Relaxed surfaces of Zn2GeO4 (P4122)

Miller indices refer to the conventional cell with roughly a = 5.9 Å, c = 8.2 Å. A slab's termination, or an adsorbate's site, needn't be the most stable one. Unless it was free, the lattice is the bulk crystal's, which may come from another functional.

A (001) slab (16 Ge, 64 O and 32 Zn atoms), relaxed in r2SCAN+rVV10:
112
Lattice="8.3734 0 0 0 8.3734 0 0 0 30.3938" pbc="T T F"
O 0.849 6.912 7.494
Zn 2.616 7.547 7.598
O 5.235 7.573 7.739
O 1.224 3.438 7.79
O 5.017 2.725 7.852
Zn 7.279 7.315 7.943
Zn 3.17 3.28 7.952
O 2.911 5.452 7.959
O 3.241 0.867 8.144
O 7.118 0.938 8.05
Ge 5.308 0.978 8.146
Ge 1.03 5.19 8.122
O 7.516 5.223 8.208
Zn 0.04 2.175 8.81
Zn 4.366 6.317 9.032
Zn 5.217 3.153 9.947
O 1.218 0.984 9.983
O 5.034 1.025 9.976
Ge 3.073 1.055 10.03
O 3.17 2.913 10.039
O 5.444 5.145 10.048
Ge 7.301 5.224 10.031
O 0.932 5.324 9.972
O 7.333 7.102 10.085
O 7.363 3.29 10.179
Zn 0.907 7.393 10.198
O 3.109 7.466 10.2
Zn 6.274 0.002 11.124
Zn 2.104 4.175 11.095
O 3.111 0.883 11.94
O 7.326 5.059 11.94
Zn 1.02 1.043 12.125
O 7.382 1.263 12.097
Ge 7.312 3.119 12.08
O 5.451 3.167 12.099
Zn 5.192 5.17 12.126
O 3.182 5.452 12.103
Ge 3.12 7.31 12.111
O 1.255 7.385 12.193
O 0.884 3.149 12.265
O 5.053 7.327 12.266
Zn 4.181 2.082 13.118
Zn 8.345 6.248 13.151
O 7.481 3.153 13.996
O 3.296 7.337 14.014
O 2.909 3.183 14.136
O 7.089 7.376 14.136
Zn 7.347 1.024 14.176
O 0.988 1.275 14.209
Ge 1.043 3.132 14.171
Zn 3.162 5.201 14.177
O 5.178 5.452 14.2
Ge 5.23 7.315 14.166
O 5.212 0.883 14.319
O 1.029 5.068 14.329
Zn 2.1 0.007 15.198
Zn 6.287 4.18 15.195
O 1.025 3.304 16.075
O 5.216 7.492 16.065
Ge 5.23 1.055 16.223
O 5.175 2.912 16.185
Zn 3.16 3.162 16.218
Ge 1.043 5.245 16.228
O 0.992 7.108 16.194
Zn 7.349 7.359 16.216
O 7.095 1.003 16.258
O 2.903 5.184 16.258
O 3.294 1.034 16.398
O 7.483 5.223 16.38
Zn 4.159 6.312 17.242
Zn 8.367 2.105 17.276
O 5.07 1.038 18.129
O 0.866 5.233 18.127
O 5.441 5.175 18.201
O 1.264 1.02 18.295
Ge 3.125 1.067 18.313
O 3.196 2.924 18.297
Zn 5.206 3.144 18.269
Ge 7.306 5.25 18.283
O 7.369 7.108 18.291
Zn 1.006 7.39 18.268
O 7.298 3.304 18.454
O 3.139 7.501 18.454
Zn 6.291 0.012 19.299
Zn 2.087 4.185 19.27
O 3.177 0.896 20.215
O 7.296 5.094 20.194
Zn 5.093 5.167 20.196
O 3.146 5.458 20.308
O 1.258 7.415 20.346
Zn 1.03 1.034 20.447
O 7.356 1.273 20.354
Ge 7.26 3.132 20.364
O 0.847 3.161 20.417
O 5.405 3.202 20.411
O 5.119 7.236 20.422
Ge 3.114 7.336 20.363
Zn 0.18 6.243 21.362
Zn 4.227 2.012 21.584
Ge 1.121 3.209 22.248
O 7.428 3.32 22.249
O 3.329 7.337 22.186
O 2.931 3.249 22.344
Ge 5.217 7.37 22.271
Zn 7.356 0.906 22.442
O 7.098 7.108 22.435
O 0.83 1.462 22.542
Zn 3.093 5.245 22.451
O 5.411 0.748 22.604
O 1.048 4.987 22.655
Zn 6.803 5.013 22.795
O 5.035 5.648 22.9

A (110) slab (12 Ge, 48 O and 24 Zn atoms), relaxed in r2SCAN+rVV10:
84
Lattice="8.2269 0 0 0 8.3734 0 0 0 26.5001" pbc="T T F"
O 2.331 7.646 7.566
Zn 1.099 6.381 7.691
O 0.296 0.998 7.816
O 2.015 2.915 7.907
O 3.984 5.564 7.895
O 5.932 7.261 7.858
Zn 8.205 2.979 8.004
Zn 5.986 5.25 8.029
O 3.94 0.869 8.095
Ge 2.079 1.139 8.163
O 6.244 3.308 8.217
O 8.194 5.11 8.186
Ge 4.162 7.362 8.165
Zn 7.165 0.044 8.861
Zn 3.098 4.166 8.93
O 2.04 0.976 9.983
Ge 6.173 3.148 10.027
O 0.028 7.092 10.049
O 4.042 7.363 9.992
Zn 4.175 1.065 10.118
O 6.237 1.284 10.114
Ge 8.212 5.212 10.117
O 4.274 3.187 10.239
O 8.087 3.315 10.156
O 6.335 5.11 10.162
O 1.894 5.233 10.243
Zn 2.061 7.398 10.314
Zn 1.012 2.115 11.196
Zn 5.139 6.268 11.198
O 6.012 3.147 12.014
O 0.157 5.24 12.049
Zn 6.196 1.048 12.139
O 4.096 1.285 12.146
Zn 8.193 7.356 12.14
Ge 4.123 3.147 12.191
O 2.217 3.306 12.195
O 3.943 5.077 12.201
Ge 2.053 5.222 12.225
O 2.054 7.089 12.25
O 0.034 0.984 12.44
O 6.146 7.412 12.408
Zn 7.206 4.15 13.224
Zn 3.093 0.037 13.276
O 4.148 3.203 14.06
O 2.032 5.148 14.092
O 6.331 0.88 14.305
Ge 0.01 1.039 14.309
O 6.167 5.471 14.25
Ge 6.167 7.338 14.275
O 8.056 7.484 14.299
O 8.209 2.902 14.354
Zn 2.082 3.139 14.361
Zn 4.079 5.204 14.36
O 1.899 1.039 14.486
O 4.271 7.32 14.451
Zn 5.126 2.072 15.304
Zn 1.025 6.292 15.302
Zn 6.174 5.162 16.186
O 3.974 0.872 16.344
O 0.16 0.999 16.261
O 6.007 7.327 16.257
O 2.221 7.45 16.338
O 2.124 2.903 16.386
Zn 0.062 3.122 16.382
Ge 4.099 7.348 16.383
Ge 2.06 1.039 16.473
O 6.153 3.211 16.517
O 8.155 5.197 16.508
O 4.142 5.468 16.451
Zn 7.211 0.021 17.57
Zn 3.052 4.142 17.639
O 2.131 0.879 18.283
Ge 6.193 3.048 18.338
Ge 0.049 5.199 18.335
O 4.08 7.45 18.314
O 8.054 3.318 18.405
Zn 4.091 1.207 18.496
Zn 1.873 7.31 18.471
O 6.129 1.271 18.593
O 1.819 5.299 18.642
O 8.097 6.996 18.606
O 4.41 3.189 18.684
Zn 5.213 6.179 18.809
O 6.445 4.914 18.934

A (112) slab (16 Ge, 64 O and 32 Zn atoms), relaxed in r2SCAN+rVV10:
112
Lattice="8.3734 0 0 0 11.7387 0 0 0 25.703" pbc="T T F"
O 5.511 9.568 6.882
O 0.531 9.578 7.038
Zn 2.944 0.968 7.138
O 0.983 0.581 7.226
Ge 7.124 9.487 7.414
O 4.58 1.725 7.558
O 2.02 2.859 7.722
Zn 4.17 9.354 8.333
Ge 1.015 10.857 8.35
O 2.882 10.917 8.289
Zn 6.009 0.742 8.407
Zn 4.049 3.423 8.361
O 7.407 8.005 8.382
Ge 0.764 1.933 8.521
O 3.161 5.128 8.474
O 3.042 7.817 8.486
Zn 1.114 8.008 8.483
O 7.347 10.918 8.516
O 7.38 2.153 8.569
Zn 1.236 4.763 8.561
O 7.573 4.844 8.581
Zn 6.558 6.376 8.84
O 1.085 0.576 9.731
Ge 3.138 6.454 9.729
O 1.226 6.475 9.801
O 0.972 9.625 9.761
O 0.77 3.279 9.92
O 5.408 3.519 9.874
Ge 7.249 3.547 9.853
Zn 3.097 0.381 9.958
O 5.067 6.588 9.991
O 5.077 0.387 10.11
O 5.223 9.399 10.151
Zn 7.411 9.439 10.153
O 3.129 5.129 11.168
O 3.282 7.779 11.23
Zn 5.131 2.063 11.325
Zn 0.004 6.398 11.345
Zn 8.319 0.609 11.411
O 7.222 2.238 11.394
Zn 2.064 3.51 11.406
O 7.261 4.749 11.355
Zn 5.109 4.933 11.396
Ge 5.192 7.899 11.38
O 7.074 7.891 11.355
Zn 2.072 9.306 11.405
Ge 5.2 10.829 11.422
O 3.122 1.852 11.503
O 7.06 10.855 11.541
O 3.239 10.889 11.56
O 5.183 9.339 12.649
O 5.133 6.591 12.709
O 4.993 0.418 12.772
O 5.394 3.521 12.821
Ge 7.255 3.467 12.828
Zn 3.088 6.404 12.757
O 1.207 0.493 12.882
Ge 3.069 0.547 12.875
O 0.807 3.596 12.931
Zn 7.275 9.348 12.946
O 0.946 9.162 12.994
O 0.996 6.413 13.054
O 7.426 4.863 14.143
O 7.309 2.162 14.2
O 2.873 4.897 14.162
Zn 6.251 0.504 14.297
O 3.036 1.775 14.309
Zn 4.133 3.405 14.292
Ge 1.013 4.923 14.281
Zn 6.258 6.447 14.298
Ge 1.005 7.853 14.323
O 2.887 7.861 14.348
Zn 0.922 10.819 14.307
O 3.074 11.004 14.348
Zn 0.944 1.951 14.378
Zn 4.191 9.355 14.358
O 7.469 7.973 14.473
O 7.316 10.623 14.535
O 0.89 3.626 15.593
Zn 3.224 6.313 15.55
O 1.036 6.354 15.552
Zn 7.284 3.633 15.745
O 0.88 9.164 15.712
O 1.222 0.495 15.829
O 4.957 0.734 15.783
Ge 3.062 0.466 15.85
O 5.159 6.127 15.942
O 5.413 9.278 15.902
O 5.272 3.437 15.972
Ge 7.325 9.298 15.974
Zn 2.371 9.376 16.863
O 3.194 1.861 17.134
O 3.387 10.908 17.122
Zn 5.422 10.989 17.142
Ge 4.95 2.08 17.182
O 3.16 4.834 17.187
Zn 5.301 7.744 17.22
O 7.228 7.936 17.217
O 7.348 10.624 17.229
Zn 8.235 0.59 17.342
Zn 1.822 3.271 17.296
O 3.221 7.747 17.321
O 7.069 4.835 17.414
Ge 5.202 4.895 17.353
Zn 8.356 6.398 17.37
O 6.207 1.155 17.981
O 0.393 2.289 18.145
Ge 2.938 6.265 18.289
O 5.17 3.432 18.477
Zn 7.131 3.046 18.565
O 4.718 6.174 18.665
O 1.325 6.184 18.821

A (001) slab (24 Ge, 96 O and 48 Zn atoms), relaxed in r2SCAN+rVV10 with the first 66 atoms held:
168
Lattice="8.3734 0 0 0 8.3734 0 0 0 38.6207" pbc="T T F"
O 0.999 1.269 14.197
O 5.186 5.456 14.197
O 5.226 0.883 14.325
O 1.039 5.07 14.325
Zn 2.104 0 15.197
Zn 6.291 4.187 15.197
O 1.039 3.304 16.068
O 5.226 7.49 16.068
Ge 5.244 1.057 16.225
O 5.186 2.918 16.197
Zn 3.171 3.171 16.225
Ge 1.057 5.244 16.225
O 0.999 7.104 16.197
Zn 7.358 7.358 16.225
O 7.104 0.999 16.254
O 2.918 5.186 16.254
O 3.304 1.039 16.382
O 7.49 5.226 16.382
Zn 0 2.104 17.254
Zn 4.187 6.291 17.254
O 5.07 1.039 18.125
O 0.883 5.226 18.125
O 1.269 0.999 18.254
Ge 3.129 1.057 18.282
O 3.188 2.918 18.31
Zn 5.202 3.171 18.282
O 5.456 5.186 18.254
Ge 7.316 5.244 18.282
O 7.374 7.104 18.31
Zn 1.015 7.358 18.282
O 7.335 3.304 18.439
O 3.148 7.49 18.439
Zn 6.269 0 19.31
Zn 2.082 4.187 19.31
O 3.148 0.883 20.182
O 7.335 5.07 20.182
Zn 1.015 1.015 20.339
O 7.374 1.269 20.31
Ge 7.316 3.129 20.339
Zn 5.202 5.202 20.339
O 3.188 5.456 20.31
Ge 3.129 7.316 20.339
O 5.456 3.188 20.367
O 1.269 7.374 20.367
O 0.883 3.148 20.496
O 5.07 7.335 20.496
Zn 4.187 2.082 21.367
Zn 0 6.269 21.367
O 7.49 3.148 22.239
O 3.304 7.335 22.239
Zn 7.358 1.015 22.395
O 0.999 1.269 22.424
Ge 1.057 3.129 22.395
O 2.918 3.188 22.367
Zn 3.171 5.202 22.395
O 5.186 5.456 22.424
Ge 5.244 7.316 22.395
O 7.104 7.374 22.367
O 5.226 0.883 22.552
O 1.039 5.07 22.552
Zn 2.104 0 23.424
Zn 6.291 4.187 23.424
O 1.039 3.304 24.295
O 5.226 7.49 24.295
O 5.186 2.918 24.424
O 0.999 7.104 24.424
O 0.86 6.914 7.497
Zn 2.629 7.547 7.598
O 5.245 7.574 7.737
O 1.235 3.439 7.79
O 5.027 2.726 7.851
Zn 7.29 7.316 7.943
O 7.128 0.939 8.05
Zn 3.18 3.281 7.952
O 2.921 5.453 7.958
O 3.251 0.868 8.144
Ge 5.318 0.979 8.145
Ge 1.04 5.191 8.122
O 7.526 5.223 8.207
Zn 0.049 2.176 8.81
Zn 4.377 6.318 9.031
Zn 5.227 3.154 9.948
O 1.229 0.985 9.982
O 5.044 1.027 9.976
Ge 3.084 1.056 10.029
O 3.18 2.914 10.039
O 5.454 5.146 10.048
Ge 7.311 5.224 10.031
O 0.942 5.324 9.972
O 7.344 7.103 10.085
O 7.372 3.291 10.18
Zn 0.918 7.393 10.195
O 3.12 7.467 10.199
Zn 6.283 0.002 11.123
Zn 2.115 4.176 11.094
O 3.122 0.884 11.939
O 7.335 5.06 11.94
Zn 1.028 1.043 12.118
O 7.391 1.264 12.095
Ge 7.32 3.121 12.082
O 5.46 3.168 12.101
Zn 5.203 5.173 12.125
O 3.193 5.454 12.101
Ge 3.13 7.312 12.11
O 1.265 7.385 12.19
O 0.893 3.15 12.263
O 5.063 7.33 12.268
Zn 4.192 2.079 13.12
Zn 8.355 6.25 13.15
O 7.49 3.153 13.998
O 3.306 7.339 14.013
O 2.92 3.183 14.136
O 7.099 7.374 14.138
Zn 7.358 1.021 14.171
Ge 1.056 3.13 14.167
Zn 3.171 5.201 14.173
Ge 5.24 7.316 14.17
Zn 3.172 3.166 24.45
Zn 7.357 7.359 24.448
O 7.107 1.004 24.485
Ge 5.242 1.057 24.454
Ge 1.053 5.244 24.451
O 2.913 5.186 24.482
O 3.304 1.033 24.623
O 7.493 5.221 24.608
Zn 0.005 2.107 25.501
Zn 4.168 6.31 25.47
O 5.079 1.036 26.358
O 0.877 5.23 26.352
O 5.452 5.175 26.431
O 1.273 1.019 26.52
Ge 3.133 1.066 26.539
O 3.204 2.922 26.526
Zn 5.215 3.143 26.503
Ge 7.317 5.248 26.51
O 7.38 7.106 26.52
Zn 1.016 7.387 26.496
O 7.309 3.303 26.682
O 3.148 7.5 26.681
Zn 6.302 0.011 27.526
Zn 2.096 4.185 27.498
O 3.186 0.895 28.441
O 7.307 5.093 28.422
Zn 5.105 5.167 28.425
O 3.157 5.458 28.536
O 7.367 1.272 28.582
Ge 7.271 3.131 28.592
O 0.858 3.16 28.645
O 5.415 3.202 28.639
O 5.129 7.236 28.649
Ge 3.124 7.336 28.59
O 1.268 7.414 28.573
Zn 1.04 1.033 28.673
Zn 0.19 6.242 29.59
Zn 4.236 2.011 29.811
O 3.339 7.337 30.414
Ge 1.131 3.207 30.476
O 7.438 3.318 30.477
Ge 5.227 7.369 30.499
O 2.941 3.248 30.571
Zn 7.367 0.906 30.669
Zn 3.103 5.244 30.678
O 7.108 7.107 30.662
O 5.421 0.748 30.831
O 0.841 1.461 30.769
O 1.058 4.986 30.883
Zn 6.816 5.013 31.022
O 5.046 5.647 31.124
